Relaxed structures: P4/nmm LaCuOSe(100) on F-43m ZnSe(110)

2 cells of LaCuOSe(100) on 3 of ZnSe(110), with [010] along [1-10]; the film is strained by −1.3% and −3.2% in the plane and +1.8% along its normal. The learned potential PET-MAD placed the film on the substrate, for up to three pairs of terminations. DFT then relaxed up to 6 Å on each side of the interface, with the rest of the substrate held and the rest of the film rigid, and the same atoms of each slab alone.

The interface (18 Cu, 18 La, 18 O, 48 Se and 30 Zn atoms), relaxed in r2SCAN+rVV10:
132
Lattice="3.9914 0 0 0 16.9341 0 0 0 50.4" pbc="T T F"
Se 3.988 4.356 6.656
Se 3.988 10.001 6.656
Se 3.988 15.646 6.656
Zn 1.991 3.236 7.288
Zn 1.991 8.88 7.288
Zn 1.991 14.525 7.288
Zn 0.001 5.633 8.725
Zn 0.001 11.277 8.725
Zn 0.001 16.922 8.725
Se 1.995 1.408 8.826
Se 1.995 7.052 8.826
Se 1.995 12.697 8.826
Zn 1.997 2.833 10.824
Se 0.001 4.252 10.781
Zn 1.997 8.478 10.824
Se 0.001 9.897 10.781
Zn 1.997 14.122 10.824
Se 0.001 15.541 10.781
Zn 0 0 12.794
Se 1.996 1.411 12.794
Zn 0 5.645 12.794
Se 1.996 7.056 12.794
Zn 0 11.289 12.794
Se 1.996 12.701 12.794
Zn 1.996 2.822 14.79
Se 0 4.234 14.79
Zn 1.996 8.467 14.79
Se 0 9.878 14.79
Zn 1.996 14.112 14.79
Se 0 15.523 14.79
Zn 0 0 16.785
Se 1.996 1.411 16.785
Zn 0 5.645 16.785
Se 1.996 7.056 16.785
Zn 0 11.289 16.785
Se 1.996 12.701 16.785
Zn 1.996 2.822 18.781
Se 0 4.234 18.781
Zn 1.996 8.467 18.781
Se 0 9.878 18.781
Zn 1.996 14.112 18.781
Se 0 15.523 18.781
Zn 0.003 0.098 20.748
Zn 0.003 11.338 20.662
Se 1.999 12.684 20.686
Se 2 6.971 20.785
Se 1.999 1.518 20.864
Zn 0.004 5.522 20.911
Se 0.006 9.878 22.578
Se 0.004 15.465 22.615
Zn 2.002 8.503 22.669
Zn 1.999 14.115 22.651
Zn 2.005 2.744 23.069
Se 0.009 4.269 23.1
Zn 0.003 11.813 23.924
Se 1.999 12.811 24.673
Se 2.003 0.978 24.842
Zn 0.009 6.127 24.826
Zn 0.008 16.41 24.841
Se 2.005 7.582 24.881
Se 0.009 14.8 26.808
O 2.013 11.241 27.229
La 0.013 2.077 27.256
O 2.009 3.116 27.325
Se 0.013 5.767 27.288
La 0.017 10.204 27.258
Cu 2.008 7.117 27.537
Cu 2.005 15.732 27.623
O 0.016 11.574 29.14
La 2.013 12.763 29.081
Cu 0.01 15.823 29.222
Se 2.008 0.423 29.343
O 0.014 3.103 29.333
La 2.01 4.336 29.296
Cu 0.012 7.312 29.265
Se 2.01 8.788 29.305
O 2.012 11.644 31.23
Se 0.019 14.389 31.235
La 0.015 1.909 31.347
Se 0.019 5.955 31.329
La 0.016 10.422 31.304
Cu 2.016 15.821 31.329
O 2.011 3.152 31.363
Cu 2.018 7.383 31.35
Se 2.013 0.357 33.358
O 0.015 3.144 33.36
La 2.011 4.371 33.361
Cu 0.016 7.383 33.36
Se 2.013 8.824 33.358
O 0.015 11.612 33.36
La 2.011 12.838 33.361
Cu 0.016 15.85 33.36
La 0.015 1.948 35.417
O 2.011 3.174 35.418
Se 0.015 5.961 35.419
Cu 2.011 7.402 35.418
La 0.015 10.415 35.417
O 2.011 11.641 35.418
Se 0.015 14.428 35.419
Cu 2.011 15.869 35.418
Se 2.013 0.357 37.475
O 0.015 3.144 37.477
La 2.011 4.371 37.478
Cu 0.016 7.383 37.477
Se 2.013 8.824 37.475
O 0.015 11.612 37.477
La 2.011 12.838 37.478
Cu 0.016 15.85 37.477
La 0.016 1.959 39.497
Se 0.016 5.871 39.506
Cu 2.013 7.305 39.455
La 0.016 10.426 39.497
Se 0.016 14.338 39.506
Cu 2.013 15.773 39.455
O 2.013 3.188 39.573
O 2.013 11.655 39.573
Se 2.017 0.33 41.416
Se 2.017 8.797 41.416
Cu 0.023 7.204 41.511
Cu 0.023 15.671 41.511
O 0.018 3.094 41.658
La 2.014 4.285 41.749
O 0.018 11.562 41.658
La 2.014 12.752 41.749
Cu 2.014 7.154 43.148
Cu 2.014 15.621 43.148
La 0.018 1.727 43.478
La 0.018 10.194 43.478
O 2.014 2.773 43.652
O 2.014 11.24 43.652
Se 0.018 6.099 43.769
Se 0.018 14.566 43.769

The strained slab of P4/nmm LaCuOSe(100) alone (18 Cu, 18 La, 18 O and 18 Se atoms), relaxed in r2SCAN+rVV10:
72
Lattice="3.9914 0 0 0 16.9341 0 0 0 30.24" pbc="T T F"
O 2.013 2.725 6.83
Se 0.017 6.182 6.761
O 2.013 11.194 6.83
Se 0.019 14.65 6.761
La 0.018 1.696 7.037
La 0.017 10.164 7.037
Cu 2.012 7.167 7.454
Cu 2.015 15.634 7.454
O 0.017 3.081 8.845
La 2.013 4.273 8.762
O 0.017 11.548 8.846
La 2.013 12.741 8.763
Cu 0.016 7.204 9.038
Cu 0.019 15.671 9.038
Se 2.013 0.379 9.137
Se 2.013 8.847 9.137
O 2.013 3.199 10.947
O 2.013 11.666 10.947
La 0.017 1.964 11.027
Se 0.018 5.879 11.035
La 0.017 10.431 11.027
Se 0.016 14.346 11.035
Cu 2.015 7.311 11.075
Cu 2.012 15.778 11.075
Se 2.014 0.358 13.06
O 0.017 3.146 13.061
La 2.012 4.373 13.062
Cu 0.017 7.385 13.061
Se 2.014 8.825 13.06
O 0.017 11.613 13.061
La 2.012 12.84 13.062
Cu 0.017 15.852 13.061
La 0.017 1.949 15.118
O 2.012 3.176 15.119
Se 0.016 5.963 15.12
Cu 2.012 7.404 15.119
La 0.017 10.416 15.118
O 2.012 11.643 15.119
Se 0.016 14.43 15.12
Cu 2.012 15.871 15.119
Se 2.014 0.358 17.177
O 0.017 3.146 17.178
La 2.012 4.373 17.179
Cu 0.017 7.385 17.178
Se 2.014 8.825 17.177
O 0.017 11.613 17.178
La 2.012 12.84 17.179
Cu 0.017 15.852 17.178
La 0.017 1.961 19.198
Se 0.017 5.872 19.207
Cu 2.014 7.307 19.156
La 0.017 10.428 19.198
Se 0.017 14.339 19.207
Cu 2.014 15.774 19.156
O 2.014 3.189 19.274
O 2.014 11.656 19.274
Se 2.018 0.331 21.117
Se 2.018 8.798 21.117
Cu 0.024 7.205 21.213
Cu 0.024 15.672 21.213
O 0.019 3.096 21.359
O 0.019 11.563 21.359
La 2.015 4.286 21.45
La 2.015 12.753 21.45
Cu 2.015 7.155 22.849
Cu 2.015 15.623 22.849
La 0.019 1.728 23.18
La 0.019 10.196 23.18
O 2.015 2.775 23.353
O 2.015 11.242 23.353
Se 0.019 6.101 23.47
Se 0.019 14.568 23.47
